Relaxed structures from a DFT study of the step AsH3(g) → AsH2* + H* (at the two atoms of one dimer (bare Si and bare Si)) on clean Si0.5Ge0.5(001)-2×1

They can include metastable forms, forms that only their symmetry keeps from distorting, and reference structures, such as a clean host or a free molecule. Many lattices were held, and may come from another functional. Learned potentials proposed many of the starting structures, and made any amorphous part.

A slab (1 As, 55 Ge, 35 H and 57 Si atoms), relaxed in r2SCAN+rVV10 with the first 64 atoms held:
148
Lattice="15.6879 0 0 0 15.6879 0 0 0 22" pbc="T T F"
H 1.961 0.828 4.782
H 5.883 0.79 4.75
H 9.805 0.828 4.782
H 13.727 0.79 4.75
H 1.961 3.094 4.782
H 5.883 3.132 4.75
H 9.805 3.094 4.782
H 13.727 3.132 4.75
H 1.961 4.75 4.782
H 5.883 4.75 4.782
H 9.805 4.712 4.75
H 13.727 4.712 4.75
H 1.961 7.016 4.782
H 5.883 7.016 4.782
H 9.805 7.054 4.75
H 13.727 7.054 4.75
H 1.961 8.634 4.75
H 5.883 8.634 4.75
H 9.805 8.634 4.75
H 13.727 8.672 4.782
H 13.727 10.938 4.782
H 1.961 10.976 4.75
H 5.883 10.976 4.75
H 9.805 10.976 4.75
H 1.961 12.594 4.782
H 5.883 12.594 4.782
H 9.805 12.556 4.75
H 13.727 12.594 4.782
H 1.961 14.86 4.782
H 5.883 14.86 4.782
H 9.805 14.898 4.75
H 13.727 14.86 4.782
Si 1.961 1.961 5.75
Ge 5.883 1.961 5.75
Si 9.805 1.961 5.75
Ge 13.727 1.961 5.75
Si 1.961 5.883 5.75
Si 5.883 5.883 5.75
Ge 9.805 5.883 5.75
Ge 13.727 5.883 5.75
Ge 1.961 9.805 5.75
Ge 5.883 9.805 5.75
Ge 9.805 9.805 5.75
Si 13.727 9.805 5.75
Si 1.961 13.727 5.75
Si 5.883 13.727 5.75
Ge 9.805 13.727 5.75
Si 13.727 13.727 5.75
Si 0 1.961 7.137
Ge 3.922 1.961 7.137
Si 7.844 1.961 7.137
Ge 11.766 1.961 7.137
Ge 0 5.883 7.137
Si 3.922 5.883 7.137
Ge 7.844 5.883 7.137
Ge 11.766 5.883 7.137
Ge 0 9.805 7.137
Si 3.922 9.805 7.137
Si 7.844 9.805 7.137
Si 11.766 9.805 7.137
Ge 0 13.727 7.137
Ge 3.922 13.727 7.137
Si 7.844 13.727 7.137
Si 11.766 13.727 7.137
Si 7.824 0 8.48
Si 15.627 0.034 8.51
Si 3.976 3.949 8.481
Ge 7.831 3.893 8.532
Si 11.842 3.923 8.529
Ge 15.643 3.891 8.542
Ge 3.902 7.846 8.519
Si 15.658 7.844 8.52
Ge 7.811 7.872 8.537
Ge 11.778 7.877 8.54
Ge 3.96 11.738 8.531
Si 7.863 11.763 8.467
Si 11.793 11.766 8.471
Si 15.684 11.767 8.517
Ge 3.908 -0.001 8.573
Ge 11.78 15.655 8.563
Si 1.877 0.03 9.82
Ge 2.022 3.884 9.815
Ge 9.864 3.881 9.841
Si 1.898 7.877 9.817
Si 9.786 7.89 9.836
Si 1.951 11.738 9.794
Si 9.824 11.76 9.76
Si 9.743 15.657 9.828
Si 13.743 0.007 9.989
Ge 5.867 3.922 10.004
Si 13.716 3.903 9.997
Ge 5.851 7.857 10.027
Ge 13.752 7.87 10.009
Ge 5.96 11.761 9.979
Ge 13.742 11.779 9.959
Ge 5.908 15.681 10.002
Si 1.944 9.822 11.127
Si 9.834 9.84 11.11
Ge 1.945 13.719 11.141
Si 9.791 13.687 11.111
Si 1.964 1.929 11.18
Si 9.795 1.897 11.173
Ge 1.954 5.901 11.182
Ge 9.852 5.915 11.169
Si 13.718 1.96 11.358
Si 13.756 9.835 11.42
Si 13.773 13.758 11.377
Ge 5.84 1.957 11.489
Ge 5.871 5.888 11.491
Ge 13.752 5.859 11.459
Ge 5.875 9.822 11.494
Ge 5.917 13.711 11.485
Si 0.106 9.75 12.644
Ge 11.699 13.601 12.631
Ge 0.052 1.909 12.693
Si 3.756 2.035 12.729
Ge 11.698 2.097 12.705
Si 8.017 9.817 12.662
Si 3.742 9.903 12.688
Ge 11.673 9.868 12.662
Si 3.814 13.57 12.72
Si 0.056 13.829 12.713
Si 8.017 13.812 12.719
Ge 7.961 1.806 12.768
Ge 11.675 5.848 12.789
Si 0.101 6.017 12.762
Ge 7.968 5.975 12.784
Ge 3.817 5.767 12.86
Si 0.947 11.798 13.411
Si 8.947 11.81 13.45
Si 0.956 3.972 13.484
Si 2.872 7.867 13.452
Ge 2.928 15.632 13.519
Ge 10.785 15.676 13.505
Ge 8.944 3.892 13.606
Si 11.119 7.895 13.922
Si 8.721 7.954 13.94
Si 0.634 7.918 14.098
Si 11.243 3.934 14.238
Si 8.487 15.604 14.224
Ge 3.242 11.74 14.273
Ge 11.231 11.758 14.289
Ge 0.524 15.673 14.311
Ge 3.237 3.831 14.366
H 8.163 8.007 15.322
H 13.363 8.035 15.666
As 11.919 8.134 16.152
H 11.85 6.629 16.385

A slab (1 As, 55 Ge, 35 H and 57 Si atoms), relaxed in rev-vdW-DF2 with the first 64 atoms held:
148
Lattice="15.6879 0 0 0 15.6879 0 0 0 22" pbc="T T F"
H 1.961 0.828 4.782
H 5.883 0.79 4.75
H 9.805 0.828 4.782
H 13.727 0.79 4.75
H 1.961 3.094 4.782
H 5.883 3.132 4.75
H 9.805 3.094 4.782
H 13.727 3.132 4.75
H 1.961 4.75 4.782
H 5.883 4.75 4.782
H 9.805 4.712 4.75
H 13.727 4.712 4.75
H 1.961 7.016 4.782
H 5.883 7.016 4.782
H 9.805 7.054 4.75
H 13.727 7.054 4.75
H 1.961 8.634 4.75
H 5.883 8.634 4.75
H 9.805 8.634 4.75
H 13.727 8.672 4.782
H 13.727 10.938 4.782
H 1.961 10.976 4.75
H 5.883 10.976 4.75
H 9.805 10.976 4.75
H 1.961 12.594 4.782
H 5.883 12.594 4.782
H 9.805 12.556 4.75
H 13.727 12.594 4.782
H 1.961 14.86 4.782
H 5.883 14.86 4.782
H 9.805 14.898 4.75
H 13.727 14.86 4.782
Si 1.961 1.961 5.75
Ge 5.883 1.961 5.75
Si 9.805 1.961 5.75
Ge 13.727 1.961 5.75
Si 1.961 5.883 5.75
Si 5.883 5.883 5.75
Ge 9.805 5.883 5.75
Ge 13.727 5.883 5.75
Ge 1.961 9.805 5.75
Ge 5.883 9.805 5.75
Ge 9.805 9.805 5.75
Si 13.727 9.805 5.75
Si 1.961 13.727 5.75
Si 5.883 13.727 5.75
Ge 9.805 13.727 5.75
Si 13.727 13.727 5.75
Si 0 1.961 7.137
Ge 3.922 1.961 7.137
Si 7.844 1.961 7.137
Ge 11.766 1.961 7.137
Ge 0 5.883 7.137
Si 3.922 5.883 7.137
Ge 7.844 5.883 7.137
Ge 11.766 5.883 7.137
Ge 0 9.805 7.137
Si 3.922 9.805 7.137
Si 7.844 9.805 7.137
Si 11.766 9.805 7.137
Ge 0 13.727 7.137
Ge 3.922 13.727 7.137
Si 7.844 13.727 7.137
Si 11.766 13.727 7.137
Si 7.836 0 8.498
Si 15.633 0.041 8.533
Si 3.976 3.957 8.5
Ge 3.893 7.845 8.543
Si 15.662 7.843 8.548
Si 7.868 11.762 8.475
Si 11.783 11.767 8.484
Si 15.685 11.768 8.538
Ge 3.906 -0.001 8.611
Ge 7.835 3.886 8.563
Si 11.845 3.923 8.557
Ge 15.645 3.888 8.574
Ge 7.817 7.877 8.574
Ge 11.772 7.883 8.572
Ge 3.954 11.732 8.564
Ge 11.782 15.649 8.595
Si 1.936 11.737 9.844
Si 9.815 11.758 9.792
Si 1.871 0.037 9.878
Ge 2.033 3.889 9.876
Ge 9.873 3.868 9.908
Si 1.893 7.883 9.873
Si 9.788 7.889 9.907
Si 9.742 15.653 9.882
Si 13.755 0.012 10.024
Si 13.712 3.903 10.035
Ge 5.974 11.756 10.019
Ge 13.737 11.784 9.988
Ge 5.924 15.678 10.048
Ge 5.86 3.921 10.052
Ge 5.845 7.862 10.082
Ge 13.758 7.876 10.055
Si 1.938 9.828 11.189
Si 9.832 9.851 11.174
Ge 1.945 13.718 11.224
Si 9.784 13.676 11.163
Si 1.968 1.926 11.259
Si 9.795 1.877 11.263
Ge 1.963 5.914 11.286
Ge 9.853 5.909 11.271
Si 13.72 1.962 11.397
Si 13.785 13.768 11.418
Ge 13.759 5.855 11.525
Si 13.763 9.848 11.475
Ge 5.832 1.954 11.569
Ge 5.867 5.887 11.577
Ge 5.872 9.828 11.58
Ge 5.927 13.703 11.563
Si 0.101 9.752 12.714
Ge 11.683 9.898 12.745
Ge 11.707 13.594 12.687
Ge 0.04 1.917 12.774
Si 3.746 2.027 12.828
Ge 11.724 2.126 12.804
Si 8.029 9.831 12.751
Si 3.721 9.898 12.77
Si 3.822 13.532 12.824
Si 0.032 13.845 12.806
Si 8.034 13.816 12.806
Ge 7.96 1.787 12.882
Ge 11.693 5.84 12.91
Si 0.089 6.048 12.872
Ge 7.962 5.979 12.925
Ge 3.835 5.738 13.02
Si 2.844 7.855 13.546
Si 0.931 11.807 13.5
Si 0.95 3.997 13.589
Si 8.977 11.818 13.562
Ge 2.909 15.605 13.632
Ge 10.781 15.685 13.606
Ge 8.988 3.883 13.755
Si 11.143 7.916 14.029
Si 8.739 7.985 14.059
Si 0.59 7.949 14.247
Si 11.325 3.934 14.429
Ge 3.24 11.712 14.435
Si 8.459 15.578 14.384
Ge 11.288 11.779 14.45
Ge 0.467 15.68 14.465
Ge 3.235 3.786 14.555
H 8.173 8.062 15.451
H 13.419 8.039 15.768
As 11.969 8.185 16.272
H 11.869 6.672 16.534

A slab (1 As, 55 Ge, 35 H and 57 Si atoms), relaxed in PBEsol with the first 64 atoms held:
148
Lattice="15.6879 0 0 0 15.6879 0 0 0 22" pbc="T T F"
H 1.961 0.828 4.782
H 5.883 0.79 4.75
H 9.805 0.828 4.782
H 13.727 0.79 4.75
H 1.961 3.094 4.782
H 5.883 3.132 4.75
H 9.805 3.094 4.782
H 13.727 3.132 4.75
H 1.961 4.75 4.782
H 5.883 4.75 4.782
H 9.805 4.712 4.75
H 13.727 4.712 4.75
H 1.961 7.016 4.782
H 5.883 7.016 4.782
H 9.805 7.054 4.75
H 13.727 7.054 4.75
H 1.961 8.634 4.75
H 5.883 8.634 4.75
H 9.805 8.634 4.75
H 13.727 8.672 4.782
H 13.727 10.938 4.782
H 1.961 10.976 4.75
H 5.883 10.976 4.75
H 9.805 10.976 4.75
H 1.961 12.594 4.782
H 5.883 12.594 4.782
H 9.805 12.556 4.75
H 13.727 12.594 4.782
H 1.961 14.86 4.782
H 5.883 14.86 4.782
H 9.805 14.898 4.75
H 13.727 14.86 4.782
Si 1.961 1.961 5.75
Ge 5.883 1.961 5.75
Si 9.805 1.961 5.75
Ge 13.727 1.961 5.75
Si 1.961 5.883 5.75
Si 5.883 5.883 5.75
Ge 9.805 5.883 5.75
Ge 13.727 5.883 5.75
Ge 1.961 9.805 5.75
Ge 5.883 9.805 5.75
Ge 9.805 9.805 5.75
Si 13.727 9.805 5.75
Si 1.961 13.727 5.75
Si 5.883 13.727 5.75
Ge 9.805 13.727 5.75
Si 13.727 13.727 5.75
Si 0 1.961 7.137
Ge 3.922 1.961 7.137
Si 7.844 1.961 7.137
Ge 11.766 1.961 7.137
Ge 0 5.883 7.137
Si 3.922 5.883 7.137
Ge 7.844 5.883 7.137
Ge 11.766 5.883 7.137
Ge 0 9.805 7.137
Si 3.922 9.805 7.137
Si 7.844 9.805 7.137
Si 11.766 9.805 7.137
Ge 0 13.727 7.137
Ge 3.922 13.727 7.137
Si 7.844 13.727 7.137
Si 11.766 13.727 7.137
Si 7.825 0 8.483
Si 15.624 0.036 8.513
Ge 7.832 3.89 8.543
Si 11.845 3.923 8.534
Si 3.978 3.951 8.484
Ge 3.898 7.845 8.522
Si 15.656 7.844 8.526
Ge 7.811 7.874 8.549
Ge 11.776 7.879 8.549
Ge 3.963 11.736 8.539
Si 7.866 11.762 8.465
Si 11.792 11.767 8.47
Si 15.683 11.767 8.519
Ge 3.904 -0.002 8.586
Ge 15.643 3.89 8.552
Ge 11.777 15.652 8.573
Si 1.869 0.033 9.834
Ge 2.028 3.882 9.831
Si 1.895 7.879 9.828
Si 1.946 11.733 9.8
Si 9.823 11.76 9.763
Si 9.739 15.653 9.843
Ge 9.87 3.872 9.861
Si 9.787 7.891 9.856
Si 13.745 0.009 9.995
Ge 5.863 3.921 10.02
Si 13.714 3.904 10.005
Ge 5.845 7.86 10.041
Ge 13.753 7.871 10.021
Ge 5.97 11.762 9.986
Ge 13.741 11.783 9.96
Ge 5.911 15.679 10.013
Si 1.942 9.822 11.139
Si 9.833 9.847 11.125
Si 9.789 13.68 11.124
Si 1.963 1.926 11.205
Si 9.796 1.887 11.203
Ge 1.958 5.907 11.21
Ge 9.853 5.913 11.198
Ge 1.942 13.715 11.157
Si 13.718 1.962 11.36
Si 13.758 9.844 11.424
Si 13.782 13.762 11.378
Ge 5.833 1.953 11.509
Ge 5.864 5.89 11.513
Ge 13.756 5.857 11.473
Ge 5.871 9.827 11.512
Ge 5.919 13.708 11.506
Si 0.103 9.746 12.647
Ge 11.707 13.588 12.636
Ge 0.044 1.914 12.712
Ge 11.71 2.123 12.73
Si 8.02 9.83 12.676
Si 3.732 9.912 12.703
Ge 11.678 9.889 12.676
Si 3.811 13.54 12.74
Si 8.022 13.832 12.738
Si 0.049 13.851 12.734
Ge 7.958 1.79 12.796
Si 3.75 2.04 12.756
Ge 11.682 5.84 12.82
Si 0.099 6.049 12.786
Ge 7.965 5.987 12.82
Ge 3.819 5.751 12.913
Si 2.839 7.864 13.435
Si 0.959 11.808 13.383
Si 8.98 11.827 13.433
Si 0.974 3.993 13.469
Ge 2.909 15.618 13.516
Ge 10.776 15.682 13.489
Ge 8.97 3.889 13.609
Si 11.136 7.906 13.937
Si 8.742 7.976 13.955
Si 0.607 7.942 14.152
Si 11.266 3.94 14.301
Ge 3.23 11.728 14.322
Ge 11.249 11.765 14.337
Si 8.488 15.599 14.275
Ge 3.229 3.814 14.427
Ge 0.514 15.683 14.351
H 8.179 8.036 15.351
H 13.378 7.994 15.683
As 11.928 8.144 16.176
H 11.817 6.627 16.393
